Relaxed structures from a DFT study of these cases:
- a Ga vacancy near the interface of amorphous SiO2 on amorphous InGaZnO4
- a Ga vacancy with added H near the interface of amorphous SiO2 on amorphous InGaZnO4

They can include metastable forms and reference structures, such as a clean host or a free molecule. Learned potentials proposed many of the starting structures, and made any amorphous part.

A periodic cell (Ga19In20O150Si35Zn20, charge -2, net moment 1 μB), relaxed in r2SCAN:
244
Lattice="11 0 0 0 11 0 0 0 26.3236" pbc="T T T"
O 4.282 7.426 0.01
Si 9.322 10.071 0.097
O 7.654 10.005 0.221
O 9.811 0.546 0.349
O 6.803 1.976 0.462
O 4.662 3.787 0.618
Zn 0.486 5.851 0.604
O 1.492 7.614 0.556
Ga 6.332 0.238 0.718
Zn 8.941 2.154 0.712
O 2.154 2.593 0.791
In 5.379 5.846 0.964
O 9.589 6.036 1.066
O 6.761 7.399 1.111
O 3.008 10.638 1.097
O 9.929 9.004 1.178
Zn 2.922 4.022 2.078
In 8.659 7.509 2.102
Ga 0.653 8.712 2.074
O 9.074 3.277 2.24
O 1.078 4.887 2.225
In 1.982 1.115 2.294
O 5.856 10.887 2.429
Zn 4.152 9.619 2.582
O 4.294 5.496 2.735
O 0.681 10.512 2.817
Ga 10.689 3.81 2.92
O 2.292 8.493 3.02
O 6.009 2.967 3.204
O 10.61 7.595 3.284
O 0.512 2.234 3.408
O 3.194 2.651 3.485
Zn 7.878 2.688 3.62
O 3.332 0 3.696
Zn 3.466 7.084 3.72
O 7.985 8.571 3.767
Zn 7.268 10.354 3.768
Ga 5.543 4.603 3.872
In 4.986 1.314 3.996
O 4.917 8.372 3.956
O 8.505 0.866 4.147
O 7.021 5.718 4.096
Zn 0.538 6.155 4.254
Ga 1.837 9.929 4.311
O 10.229 4.694 4.523
In 10.59 0.808 4.628
Zn 6.511 7.505 4.675
O 2.327 6.201 5.008
In 9.676 8.467 5.114
Ga 2.577 2.312 5.223
O 6.106 10.98 5.234
O 0.122 9.883 5.311
O 1.647 0.79 5.511
O 4.764 4.687 5.54
O 7.291 3.209 5.609
O 2.717 9.085 5.735
In 8.209 5.092 5.827
Zn 4.829 9.437 5.775
O 4.293 2.021 5.955
Zn 10.837 3.749 6.238
O 0.163 7.224 6.208
In 7.843 1.076 6.287
O 9.968 1.983 6.294
O 1.829 3.644 6.309
Ga 3.111 5.027 6.32
O 8.508 7.13 6.321
O 8.483 9.874 6.419
Ga 1.922 7.647 6.584
O 5.999 7.965 6.604
Ga 5.658 3.518 6.786
In 2.042 10.57 7.247
O 9.689 4.899 7.29
O 3.168 6.502 7.434
Ga 7.612 8.528 7.467
O 4.277 10.211 7.52
O 6.228 1.866 7.586
Ga 4.585 1.022 7.704
O 6.527 5.066 7.688
Ga 10.106 6.721 7.726
Zn 5.197 6.672 7.877
Zn 9.817 10.111 7.898
O 3.928 3.95 7.955
O 2.821 1.299 8.222
O 0.369 0.059 8.342
O 8.559 0.814 8.335
Zn 10.34 1.727 8.283
O 1.715 8.682 8.26
Ga 2.323 3.01 8.506
O 9.318 8.285 8.514
O 0.496 3.219 8.833
O 0.53 6.126 8.828
O 6.925 9.208 9.109
Ga 7.038 1.196 9.386
Ga 7.331 4.783 9.426
In 2.32 7.036 9.488
O 4.479 7.538 9.512
O 5.191 0.655 9.608
Ga 10.645 4.699 9.634
In 4.844 9.558 9.568
O 6.991 3.024 9.829
O 8.965 5.411 9.792
Zn 4.543 4.224 9.87
Zn 1.067 9.739 10.015
O 3.079 3.015 10.298
O 5.921 5.427 10.456
In 8.512 9.34 10.55
O 3.041 10.152 10.744
O 10.364 10.374 10.666
O 3.197 5.623 10.758
O 7.705 0.457 11.015
In 3.465 1.148 11.123
O 1.46 8.088 11.163
O 9.668 2.498 11.251
O 0.309 4.902 11.387
Ga 4.75 6.543 11.367
O 9.318 7.396 11.418
Zn 2.075 4.129 11.547
Ga 10.588 0.95 11.672
In 7.582 2.503 11.799
O 1.345 1.533 11.893
O 5.452 2.088 12.095
O 4.78 8.279 12.083
In 0.29 6.82 12.379
Zn 9.873 4.028 12.54
O 7.533 9.153 12.456
O 7.735 4.352 12.695
In 2.78 8.915 12.727
Zn 7.939 0.009 13.091
O 4.624 5.564 13.128
Zn 8.51 7.612 13.231
O 9.965 10.987 13.224
O 3.548 0.917 13.303
O 2.233 6.771 13.41
Si 5.121 1.337 13.524
O 2.446 4.077 13.458
Ga 5.846 9.014 13.467
O 10.322 8.318 13.569
O 5.984 10.927 13.587
O 10.009 5.66 13.721
O 1.355 10.008 13.755
O 8.16 1.834 13.929
In 1.761 2.023 13.922
O 10.711 2.724 13.937
Si 3.146 5.502 13.885
In 6.154 4.197 14.002
Si 10.788 9.807 14.014
O 6.902 7.687 14.403
O 4.158 9.072 14.524
O 5.346 2.432 14.67
Si 9.383 2.419 14.827
Si 9.689 5.34 15.279
O 8.963 3.891 15.438
O 3.388 5.564 15.491
O 6.296 5.365 15.629
O 10.281 9.941 15.571
Si 7.08 6.73 15.731
O 8.694 6.494 15.841
O 2.054 2.043 15.913
Si 4.057 9.674 16.039
O 9.753 1.469 16.093
O 0.065 5.375 16.131
O 5.363 10.601 16.251
O 2.737 10.535 16.382
O 7.891 10.704 16.542
Si 9.492 10.941 16.552
Si 2.46 1.005 17.043
O 4.48 3.717 17.044
Si 3.618 5.064 17.003
O 6.581 7.528 17.043
Si 6.503 0.152 17.229
O 4.143 8.513 17.16
O 6.335 1.755 17.419
Si 0.614 5.348 17.634
O 2.145 4.828 17.675
O 3.78 1.399 17.924
Si 4.973 2.484 17.93
O 4.435 6.109 17.947
Si 5.197 7.524 17.875
O 9.998 10.697 18.07
O 1.304 0.915 18.177
O 0.583 6.87 18.227
O 10.637 4.439 18.563
O 6.38 10.507 18.716
Si 10.956 0.627 18.976
O 10.112 1.97 19.316
O 5.298 3.011 19.441
O 5.671 8.047 19.353
O 2.584 8.037 19.577
Si 1.147 7.288 19.67
Si 10.355 3.471 19.822
Si 5.816 9.585 19.895
O 4.292 9.931 20.353
O 0.308 10.912 20.378
O 3.087 3.888 20.544
O 1.351 5.948 20.539
O 0.143 8.291 20.454
Si 4.677 3.757 20.712
O 9.092 3.979 20.727
O 0.629 3.457 20.812
Si 3.309 8.752 20.846
O 5.217 5.279 20.88
Si 1.758 4.53 21.167
O 6.707 9.786 21.219
Si 0.589 9.623 21.285
O 4.043 7.599 21.73
O 2.146 9.465 21.708
O 4.983 2.931 22.066
Si 5.019 6.358 22.067
Si 8.814 3.91 22.322
O 6.501 6.89 22.356
O 7.544 2.966 22.625
O 1.915 4.807 22.75
O 10.82 9.761 22.678
O 8.906 8.005 22.809
Si 6.776 10.309 22.766
O 6.068 0.758 22.961
O 8.54 5.383 22.98
O 8.359 10.588 23.047
Si 6.106 2.363 23.073
O 10.148 3.404 23.076
Si 7.855 6.851 23.197
O 4.39 5.577 23.37
Si 9.431 9.436 23.391
O 6.22 9.192 23.76
Si 2.917 5.17 23.958
O 5.746 2.84 24.581
Si 10.583 3.498 24.64
O 2.417 6.5 24.762
O 7.6 6.905 24.803
O 0.77 2.427 24.871
O 2.956 3.828 24.878
O 9.672 9.388 24.981
O 3.016 1.039 25.156
O 10.923 5.012 25.17
O 2.831 9.249 25.194
O 9.184 3.226 25.443
Si 2.267 2.472 25.504
In 8.711 5.319 25.721
In 6.284 8.484 25.669
Si 2.738 7.721 25.805
O 5.083 10.444 25.922
Si 3.444 10.622 25.874
Si 5.967 3.248 26.14
O 6.855 4.616 26.285

A periodic cell (Ga19In20O150Si35Zn20, charge -1, net moment 2 μB), relaxed in r2SCAN:
244
Lattice="11 0 0 0 11 0 0 0 26.3236" pbc="T T T"
O 4.315 7.456 0.002
Si 9.346 10.112 0.086
O 7.68 10.042 0.241
O 9.84 0.584 0.347
O 6.832 2.015 0.456
O 4.691 3.81 0.636
Zn 0.506 5.889 0.616
O 1.53 7.638 0.561
Ga 6.364 0.28 0.737
Zn 8.959 2.187 0.698
O 2.161 2.648 0.816
In 5.416 5.88 0.944
O 9.609 6.058 1.089
O 6.798 7.435 1.111
O 3.058 10.684 1.126
O 9.971 9.04 1.155
Zn 2.978 4.056 2.083
In 8.694 7.563 2.101
Ga 0.688 8.765 2.059
In 2.022 1.161 2.307
O 9.12 3.272 2.258
O 1.105 4.941 2.273
O 5.899 10.957 2.463
Zn 4.196 9.69 2.588
O 4.34 5.535 2.727
O 0.718 10.563 2.823
Ga 10.722 3.827 2.931
O 2.325 8.537 3.019
O 6.059 2.994 3.234
O 10.648 7.653 3.273
O 0.578 2.284 3.468
O 3.259 2.686 3.499
Zn 7.917 2.69 3.629
O 3.355 0.051 3.736
Zn 3.534 7.135 3.686
O 8.041 8.643 3.78
Zn 7.305 10.415 3.798
Ga 5.596 4.646 3.86
O 4.965 8.439 3.945
In 5.022 1.36 4.043
O 7.075 5.769 4.05
Zn 0.621 6.183 4.14
O 8.557 0.902 4.215
Ga 1.885 9.946 4.306
O 10.242 4.756 4.517
Zn 6.557 7.553 4.638
In 10.649 0.839 4.658
O 2.378 6.286 4.983
In 9.738 8.531 5.119
Ga 2.608 2.366 5.227
O 6.158 0.036 5.292
O 0.206 9.919 5.315
O 4.834 4.761 5.531
O 1.683 0.867 5.622
O 7.323 3.265 5.654
In 8.306 5.121 5.725
O 2.788 9.152 5.751
Zn 4.87 9.491 5.786
O 4.313 2.04 6.023
O 1.84 3.746 6.191
Zn 10.897 3.82 6.209
O 0.198 7.247 6.171
In 7.892 1.153 6.35
O 10.02 2.048 6.302
Ga 3.154 5.075 6.296
O 8.55 7.154 6.265
Ga 1.959 7.684 6.51
O 8.58 9.936 6.531
O 6.038 8.014 6.574
Ga 5.662 3.59 6.822
O 9.7 4.902 7.314
In 2.108 10.616 7.285
O 3.196 6.576 7.401
Ga 7.659 8.532 7.419
O 4.319 10.27 7.575
O 6.279 1.98 7.684
Ga 10.168 6.719 7.664
Ga 4.684 1.066 7.772
O 6.535 5.143 7.758
Zn 5.203 6.685 7.803
O 3.948 4.055 7.858
Zn 10.528 1.795 8.19
O 1.71 8.698 8.222
Zn 9.749 10.201 8.182
O 0.448 0.094 8.43
O 8.645 0.966 8.408
O 2.928 1.35 8.459
O 9.32 8.185 8.522
Ga 2.535 3.166 8.604
O 0.683 3.258 8.845
O 0.552 6.153 8.805
O 6.99 9.182 9.105
Ga 7.309 4.868 9.427
In 2.355 7.075 9.425
Ga 7.17 1.248 9.526
O 4.624 7.511 9.488
Ga 10.734 4.695 9.619
In 4.931 9.553 9.584
O 5.371 0.639 9.712
O 9.002 5.358 9.83
Zn 0.955 9.638 9.938
O 7.021 3.1 9.983
O 3.284 3.044 10.423
O 10.113 10.162 10.436
In 8.507 8.8 10.515
O 3.024 9.98 10.618
Zn 5.146 3.52 10.683
O 3.198 5.777 10.75
In 2.958 1.007 10.769
O 6.065 5.324 10.787
O 1.334 8.085 11.144
O 8.029 0.793 11.169
O 9.88 2.66 11.295
O 0.527 4.922 11.283
Ga 4.771 6.547 11.275
Ga 10.185 0.781 11.427
O 9.152 7.055 11.529
Zn 2.37 4.297 11.58
O 1.065 1.122 11.722
In 7.909 2.838 11.957
O 4.721 8.249 12.054
O 5.699 2.45 12.265
In 0.205 6.763 12.332
O 7.462 9.103 12.377
Zn 10.875 3.717 12.669
In 2.704 8.834 12.667
O 3.541 1 12.856
O 7.39 4.699 12.87
Zn 7.836 0.02 12.991
O 9.832 10.863 13.116
O 4.431 5.521 13.156
Zn 8.4 7.592 13.308
Si 5.057 1.37 13.361
Ga 5.757 9.021 13.404
O 5.903 10.959 13.374
O 2.184 4.185 13.485
O 2.111 6.875 13.477
O 10.238 5.364 13.64
O 10.268 8.243 13.581
In 1.621 1.266 13.814
O 1.253 10.054 13.759
O 8.176 1.92 13.907
Si 2.959 5.552 13.935
Si 10.658 9.755 13.989
O 10.821 2.414 14.075
In 5.713 4.101 14.12
O 6.731 7.732 14.428
O 4.066 9.158 14.434
O 5.083 2.249 14.7
Si 9.405 2.363 14.879
Si 9.752 5.29 15.172
O 9.044 3.859 15.418
O 8.665 6.485 15.431
O 3.307 5.601 15.526
O 10.194 9.945 15.543
O 6.284 5.291 15.616
O 2.136 1.75 15.7
Si 7.041 6.674 15.651
Si 4.054 9.598 16.011
O 9.627 1.433 16.176
O 0.011 5.457 16.162
O 5.323 10.582 16.183
O 2.711 10.337 16.507
O 7.821 10.64 16.554
Si 9.413 10.89 16.594
Si 2.441 0.882 16.994
O 4.379 3.689 16.984
Si 3.557 5.069 17.031
O 4.29 8.359 17.006
O 6.716 7.345 17.087
Si 6.428 0.142 17.203
O 6.264 1.749 17.36
O 2.089 4.853 17.709
Si 0.551 5.365 17.667
O 3.723 1.359 17.885
Si 4.897 2.466 17.888
Si 5.29 7.427 17.86
O 4.457 6.048 17.971
O 1.22 0.934 18.053
O 9.958 10.643 18.093
O 0.493 6.874 18.272
O 10.595 4.405 18.557
O 6.293 10.521 18.692
Si 10.941 0.608 18.952
O 10.098 1.939 19.327
O 5.701 8.036 19.315
O 5.223 3.012 19.387
O 2.533 8.004 19.572
Si 1.081 7.287 19.706
Si 10.347 3.443 19.833
Si 5.782 9.573 19.876
O 4.249 9.886 20.31
O 0.398 10.908 20.328
O 0.098 8.31 20.483
O 3.088 3.967 20.555
O 1.266 5.949 20.58
Si 4.676 3.771 20.69
O 9.093 3.959 20.741
O 0.641 3.435 20.799
Si 3.282 8.71 20.833
O 5.282 5.268 20.862
Si 1.734 4.54 21.188
O 6.665 9.799 21.2
Si 0.594 9.638 21.287
O 4.048 7.563 21.687
O 2.14 9.418 21.726
O 4.993 2.931 22.031
Si 5.043 6.343 22.049
Si 8.819 3.924 22.339
O 6.507 6.909 22.362
O 7.547 2.986 22.655
O 10.807 9.841 22.66
Si 6.755 10.326 22.748
O 1.898 4.804 22.773
O 8.917 8.037 22.794
O 6.051 0.774 22.95
O 8.553 5.409 22.971
O 8.338 10.612 23.011
Si 6.1 2.378 23.067
O 10.163 3.436 23.088
Si 7.872 6.878 23.189
O 4.395 5.563 23.34
Si 9.424 9.479 23.369
O 6.212 9.214 23.755
Si 2.924 5.194 23.956
O 5.725 2.849 24.576
Si 10.607 3.54 24.649
O 2.45 6.546 24.742
O 7.631 6.945 24.799
O 0.789 2.466 24.889
O 2.97 3.874 24.907
O 9.664 9.438 24.961
O 3.037 1.082 25.191
O 10.95 5.054 25.183
O 2.857 9.293 25.22
Si 2.283 2.515 25.526
O 9.207 3.277 25.453
In 8.733 5.366 25.727
In 6.316 8.524 25.667
Si 2.77 7.753 25.801
O 5.115 10.483 25.944
Si 3.477 10.663 25.895
Si 5.98 3.275 26.126
O 6.864 4.649 26.242

A periodic cell (Ga19In20O150Si35Zn20, charge -3), relaxed in r2SCAN:
244
Lattice="11 0 0 0 11 0 0 0 26.3236" pbc="T T T"
O 4.329 7.432 0
Si 9.343 10.065 0.094
O 7.675 10.02 0.231
O 9.846 0.542 0.298
O 6.814 1.978 0.419
O 4.681 3.8 0.607
Zn 0.518 5.873 0.582
O 1.536 7.62 0.558
Ga 6.342 0.247 0.73
Zn 8.95 2.132 0.665
O 2.188 2.558 0.772
In 5.423 5.862 0.984
O 9.625 6.052 1.078
O 6.821 7.399 1.082
O 3.051 10.641 1.098
O 9.969 9.007 1.166
Zn 2.955 4.011 2.05
O 1.116 4.835 2.123
In 8.697 7.52 2.139
Ga 0.681 8.722 2.1
O 9.091 3.242 2.192
In 2.025 1.112 2.3
O 5.867 10.911 2.441
Zn 4.189 9.624 2.616
O 4.283 5.503 2.703
Ga 10.723 3.796 2.83
O 0.714 10.526 2.818
O 2.334 8.518 3.026
O 6.017 2.952 3.165
O 10.637 7.62 3.299
O 0.533 2.23 3.392
O 3.229 2.632 3.466
Zn 7.892 2.678 3.59
O 3.357 0.003 3.727
Zn 3.51 7.098 3.735
O 8.042 8.657 3.742
Ga 5.549 4.598 3.822
Zn 7.281 10.393 3.782
O 7.012 5.743 3.926
In 5.01 1.33 4.044
O 4.97 8.375 3.976
O 8.526 0.879 4.17
Zn 0.503 6.185 4.315
Ga 1.874 9.93 4.336
O 10.208 4.716 4.377
In 10.616 0.785 4.601
Zn 6.6 7.533 4.723
O 2.308 6.273 4.987
Ga 2.595 2.321 5.214
In 9.686 8.5 5.199
O 6.143 0.003 5.28
O 0.165 9.874 5.287
O 4.763 4.723 5.474
O 1.67 0.806 5.582
O 7.286 3.234 5.553
In 8.243 5.114 5.614
O 2.742 9.109 5.781
Zn 4.84 9.456 5.817
O 4.287 2.006 5.999
O 8.287 7.181 6.048
O 1.791 3.716 6.098
Zn 10.862 3.76 6.083
O 9.997 1.99 6.24
In 7.869 1.142 6.337
Ga 3.091 5.053 6.287
O 0.098 7.177 6.266
Ga 1.865 7.666 6.571
O 8.542 9.916 6.585
O 5.938 8.018 6.663
Ga 5.623 3.592 6.78
O 9.672 4.875 7.053
In 2.121 10.601 7.311
O 3.126 6.541 7.404
Ga 7.61 8.477 7.445
O 6.266 2.015 7.637
O 4.299 10.281 7.583
O 6.499 5.127 7.65
Ga 4.703 1.065 7.809
O 3.889 4.036 7.81
Ga 10.137 6.48 7.883
Zn 5.136 6.645 7.861
Zn 10.527 1.774 8.126
Zn 9.701 10.179 8.233
O 1.654 8.671 8.253
O 0.433 0.072 8.386
O 8.636 0.998 8.395
O 2.943 1.35 8.479
O 9.261 8.051 8.459
Ga 2.519 3.163 8.644
O 0.675 3.173 8.866
O 0.581 5.936 8.888
O 6.998 9.129 9.154
Ga 7.334 4.863 9.321
O 9.066 5.286 9.492
In 2.289 7.031 9.46
O 4.513 7.559 9.475
Ga 7.218 1.306 9.572
In 4.946 9.559 9.619
O 5.451 0.629 9.679
Ga 10.679 4.463 9.85
O 7.04 3.135 9.966
Zn 0.933 9.66 9.953
O 3.292 3.075 10.431
O 10.058 10.188 10.363
O 5.994 5.407 10.523
In 8.524 8.7 10.548
O 3.029 10.032 10.634
Zn 5.176 3.609 10.696
In 2.94 1.05 10.802
O 3.199 5.798 10.793
O 8.134 0.943 11.215
O 9.937 2.839 11.201
O 1.325 8.128 11.153
Ga 4.787 6.579 11.254
Ga 10.154 0.841 11.384
O 0.569 4.958 11.389
Zn 2.405 4.316 11.635
O 9.186 7.116 11.62
O 1.028 1.166 11.71
In 7.945 3.003 11.999
O 4.755 8.3 12.028
O 5.701 2.433 12.177
In 0.145 6.84 12.359
O 7.453 9.217 12.39
In 2.723 8.842 12.662
Zn 10.888 3.788 12.771
O 3.525 1.087 12.88
Zn 7.849 0.093 13.005
O 7.515 4.681 13.004
O 9.883 10.87 13.072
O 4.48 5.591 13.153
Si 5.064 1.464 13.346
Zn 8.43 7.66 13.312
O 5.883 0.036 13.399
Ga 5.797 9.09 13.382
O 2.252 4.21 13.537
O 2.139 6.908 13.471
O 10.296 5.413 13.718
O 10.336 8.281 13.74
In 1.621 1.308 13.821
O 1.307 10.114 13.765
Si 3.013 5.603 13.934
O 8.216 1.888 13.959
Si 10.707 9.811 14.002
O 10.819 2.43 14.109
In 5.888 4.209 14.099
O 4.095 9.175 14.435
O 6.777 7.824 14.462
O 5.112 2.379 14.659
Si 9.404 2.392 14.93
Si 9.736 5.324 15.21
O 9.072 3.88 15.495
O 3.317 5.68 15.541
O 8.658 6.502 15.525
O 10.27 10.085 15.558
O 2.11 1.782 15.733
O 6.189 5.426 15.688
Si 7.042 6.752 15.678
Si 4.079 9.62 16
O 0.01 5.5 16.198
O 5.351 10.598 16.197
O 9.634 1.509 16.27
O 2.74 10.368 16.502
O 7.857 10.665 16.599
Si 9.446 10.952 16.624
Si 2.46 0.902 17
O 4.389 3.729 17.003
Si 3.592 5.123 17.022
O 4.285 8.398 17.027
O 6.738 7.449 17.122
Si 6.452 0.166 17.209
O 6.287 1.776 17.354
O 2.124 4.903 17.721
Si 0.583 5.398 17.672
O 3.75 1.384 17.881
Si 4.918 2.495 17.871
Si 5.302 7.472 17.866
O 4.479 6.088 17.997
O 1.273 0.92 18.107
O 9.987 10.653 18.125
O 0.515 6.903 18.301
O 10.639 4.428 18.575
O 6.29 10.565 18.712
Si 10.976 0.609 18.977
O 10.137 1.946 19.341
O 5.687 8.072 19.341
O 5.255 3.019 19.384
O 2.556 8.048 19.596
Si 1.115 7.308 19.725
Si 10.373 3.455 19.828
Si 5.795 9.605 19.891
O 4.274 9.921 20.376
O 0.409 10.917 20.37
O 3.1 3.949 20.545
O 0.127 8.314 20.52
O 1.322 5.969 20.592
Si 4.688 3.765 20.68
O 9.099 3.955 20.716
O 0.651 3.455 20.815
O 5.28 5.265 20.869
Si 3.307 8.732 20.867
Si 1.76 4.546 21.185
O 6.705 9.815 21.203
Si 0.615 9.644 21.322
O 4.054 7.564 21.713
O 2.16 9.432 21.765
O 4.995 2.913 22.019
Si 5.049 6.339 22.058
Si 8.822 3.913 22.311
O 6.515 6.903 22.355
O 7.546 2.979 22.621
O 10.822 9.83 22.695
O 1.922 4.798 22.769
O 8.922 8.027 22.776
Si 6.777 10.321 22.758
O 8.564 5.401 22.925
O 6.069 0.767 22.959
O 8.36 10.604 23.035
Si 6.106 2.373 23.058
O 10.156 3.407 23.062
Si 7.885 6.86 23.177
O 4.412 5.549 23.349
Si 9.432 9.454 23.385
O 6.234 9.197 23.749
Si 2.944 5.157 23.963
O 5.737 2.863 24.556
Si 10.597 3.518 24.625
O 2.462 6.491 24.768
O 7.644 6.911 24.781
O 0.783 2.446 24.856
O 2.982 3.81 24.87
O 9.656 9.369 24.972
O 3.023 1.02 25.129
O 10.928 5.038 25.141
O 2.865 9.245 25.19
O 9.199 3.247 25.426
Si 2.282 2.455 25.49
In 8.731 5.338 25.749
In 6.322 8.493 25.666
Si 2.78 7.72 25.811
O 5.112 10.453 25.911
Si 3.472 10.62 25.872
Si 5.976 3.26 26.12
O 6.866 4.626 26.256

A periodic cell (Ga19In20O150Si35Zn20, charge -2, net moment 1 μB), relaxed in r2SCAN:
244
Lattice="11 0 0 0 11 0 0 0 26.3236" pbc="T T T"
Si 9.347 10.111 0.077
O 7.68 10.045 0.228
O 9.837 0.585 0.33
O 6.829 2.016 0.443
O 1.532 7.633 0.55
O 4.688 3.813 0.622
Zn 0.504 5.886 0.609
Ga 6.357 0.281 0.724
Zn 8.956 2.183 0.702
O 2.155 2.638 0.795
In 5.418 5.88 0.955
O 9.609 6.064 1.075
O 6.801 7.431 1.089
O 9.977 9.034 1.133
O 3.065 10.686 1.111
Zn 2.96 4.053 2.072
In 8.694 7.566 2.092
Ga 0.696 8.758 2.052
O 9.099 3.281 2.249
O 1.096 4.928 2.25
In 2.014 1.151 2.293
O 5.882 10.959 2.443
Zn 4.2 9.676 2.6
O 4.309 5.532 2.711
O 0.722 10.547 2.794
Ga 10.711 3.822 2.92
O 2.344 8.535 3.006
O 6.035 2.991 3.214
O 10.655 7.651 3.261
O 0.551 2.264 3.432
O 3.234 2.671 3.468
Zn 7.897 2.706 3.633
O 3.348 0.042 3.727
Zn 3.55 7.14 3.704
O 8.051 8.699 3.715
Ga 5.576 4.647 3.842
Zn 7.297 10.445 3.778
In 5.004 1.361 4.037
O 7.049 5.773 3.962
O 4.995 8.426 3.957
Zn 0.612 6.184 4.147
O 8.551 0.921 4.22
Ga 1.875 9.945 4.294
O 10.237 4.76 4.49
In 10.639 0.86 4.682
Zn 6.624 7.567 4.683
O 2.366 6.317 4.986
In 9.719 8.557 5.104
Ga 2.582 2.374 5.206
O 6.15 0.037 5.275
O 0.194 9.927 5.284
O 4.812 4.772 5.512
O 1.667 0.871 5.614
O 7.317 3.291 5.618
In 8.304 5.151 5.643
O 2.767 9.156 5.747
Zn 4.86 9.488 5.779
O 4.283 2.045 5.99
O 1.797 3.785 6.085
O 8.391 7.217 6.051
Zn 10.867 3.848 6.245
O 0.17 7.258 6.174
O 10.004 2.072 6.313
Ga 3.127 5.071 6.293
In 7.88 1.161 6.357
Ga 1.946 7.689 6.514
O 5.982 8.028 6.623
O 8.585 9.947 6.56
Ga 5.649 3.596 6.795
O 9.64 4.983 7.251
In 2.091 10.615 7.291
O 3.152 6.559 7.419
Ga 7.635 8.528 7.407
O 6.254 1.981 7.629
O 4.302 10.28 7.551
O 6.51 5.137 7.736
Ga 10.221 6.702 7.689
Ga 4.668 1.073 7.753
O 3.908 4.037 7.821
Zn 5.173 6.663 7.818
Zn 10.513 1.794 8.207
O 1.676 8.682 8.22
Zn 9.695 10.21 8.256
O 0.428 0.089 8.418
O 8.617 0.997 8.41
O 2.928 1.343 8.458
O 9.227 8.066 8.47
Ga 2.545 3.152 8.653
O 0.694 3.267 8.795
O 0.494 6.121 8.894
O 7.015 9.247 9.1
Ga 7.295 4.777 9.373
In 2.322 7.082 9.454
O 4.628 7.515 9.486
In 4.943 9.546 9.549
Ga 7.151 1.221 9.562
O 5.351 0.628 9.706
Ga 10.73 4.613 9.712
O 6.867 3.039 9.963
O 8.955 4.668 10.009
Zn 0.976 9.687 9.987
O 3.274 3.026 10.448
O 10.074 10.137 10.385
In 8.481 8.739 10.544
O 3.059 9.949 10.586
O 3.237 5.761 10.704
In 3.042 0.972 10.793
Zn 5.129 3.534 10.764
O 6.089 5.333 10.759
O 8.086 0.891 11.169
O 1.331 8.1 11.161
O 0.565 4.936 11.327
Ga 4.797 6.55 11.259
O 10.1 2.583 11.408
Ga 10.226 0.715 11.46
Zn 2.402 4.328 11.59
O 9.14 7.115 11.567
O 1.131 0.901 11.713
In 8.107 3.008 11.786
O 4.72 8.222 12.088
O 5.717 2.496 12.323
In 0.095 6.8 12.304
O 7.417 9.208 12.374
In 2.702 8.773 12.704
Zn 0.036 3.732 12.795
O 7.445 4.732 12.829
O 3.566 1.033 12.881
Zn 7.829 0.124 12.972
O 4.42 5.467 13.139
O 9.852 10.808 13.136
Zn 8.419 7.69 13.285
O 5.908 0.003 13.434
Si 5.076 1.414 13.409
Ga 5.778 9.06 13.398
O 2.172 4.151 13.495
O 2.104 6.831 13.461
O 10.247 5.349 13.657
O 10.313 8.213 13.735
In 1.639 1.195 13.817
O 8.23 2.001 13.821
O 1.285 10.017 13.826
Si 2.959 5.523 13.934
In 5.8 4.09 14.066
Si 10.683 9.734 14.053
O 10.878 2.374 14.156
O 6.769 7.779 14.442
O 4.07 9.163 14.446
O 5.104 2.284 14.753
Si 9.412 2.376 14.869
Si 9.754 5.3 15.182
O 9.064 3.864 15.44
O 3.297 5.585 15.53
O 8.675 6.477 15.491
O 6.264 5.325 15.574
Si 7.054 6.69 15.64
O 10.237 9.998 15.602
O 2.193 1.718 15.693
Si 4.05 9.587 16.021
O 9.537 1.455 16.192
O 0.032 5.459 16.159
O 5.306 10.582 16.21
O 2.709 10.311 16.554
O 7.81 10.603 16.576
Si 9.393 10.912 16.617
Si 2.453 0.868 17.002
O 4.377 3.681 17.012
Si 3.562 5.061 17.03
O 4.29 8.343 17.009
O 6.72 7.337 17.093
Si 6.425 0.13 17.214
O 6.269 1.737 17.381
O 2.096 4.859 17.725
Si 0.562 5.375 17.66
O 3.723 1.347 17.916
Si 4.899 2.453 17.897
Si 5.296 7.415 17.857
O 1.209 0.951 18.04
O 4.462 6.037 17.977
O 9.931 10.676 18.126
O 0.501 6.887 18.266
O 10.6 4.428 18.562
O 6.29 10.518 18.708
Si 10.944 0.628 18.956
O 10.107 1.959 19.344
O 5.695 8.026 19.32
O 5.231 2.997 19.401
O 2.539 8.015 19.572
Si 1.084 7.303 19.697
Si 10.351 3.466 19.834
Si 5.785 9.56 19.881
O 4.259 9.882 20.337
O 0.423 10.93 20.328
O 3.092 3.992 20.543
O 0.1 8.332 20.466
O 1.264 5.974 20.587
Si 4.675 3.77 20.688
O 9.091 3.978 20.736
O 0.642 3.459 20.805
Si 3.286 8.705 20.841
O 5.299 5.258 20.87
Si 1.739 4.562 21.181
O 6.678 9.784 21.2
Si 0.602 9.652 21.28
O 4.042 7.548 21.691
O 2.141 9.412 21.733
O 4.968 2.928 22.036
Si 5.05 6.338 22.05
Si 8.81 3.93 22.331
O 6.511 6.915 22.358
O 7.53 2.999 22.636
O 10.806 9.853 22.648
Si 6.758 10.326 22.742
O 1.909 4.816 22.766
O 8.92 8.045 22.78
O 6.052 0.775 22.933
O 8.555 5.415 22.966
O 8.34 10.62 23.006
Si 6.09 2.379 23.058
O 10.148 3.429 23.082
Si 7.877 6.885 23.183
O 4.408 5.558 23.345
Si 9.426 9.486 23.359
O 6.216 9.215 23.749
Si 2.932 5.191 23.953
O 5.723 2.844 24.569
Si 10.6 3.536 24.641
O 2.456 6.542 24.737
O 7.641 6.953 24.79
O 0.786 2.463 24.866
O 2.97 3.865 24.891
O 9.667 9.442 24.948
O 3.031 1.075 25.168
O 10.947 5.05 25.169
O 2.858 9.289 25.208
Si 2.279 2.507 25.509
O 9.205 3.274 25.451
In 8.73 5.364 25.723
In 6.314 8.524 25.662
Si 2.775 7.751 25.797
O 5.116 10.487 25.919
Si 3.478 10.661 25.882
Si 5.977 3.276 26.118
O 6.858 4.652 26.225
O 4.319 7.455 26.318
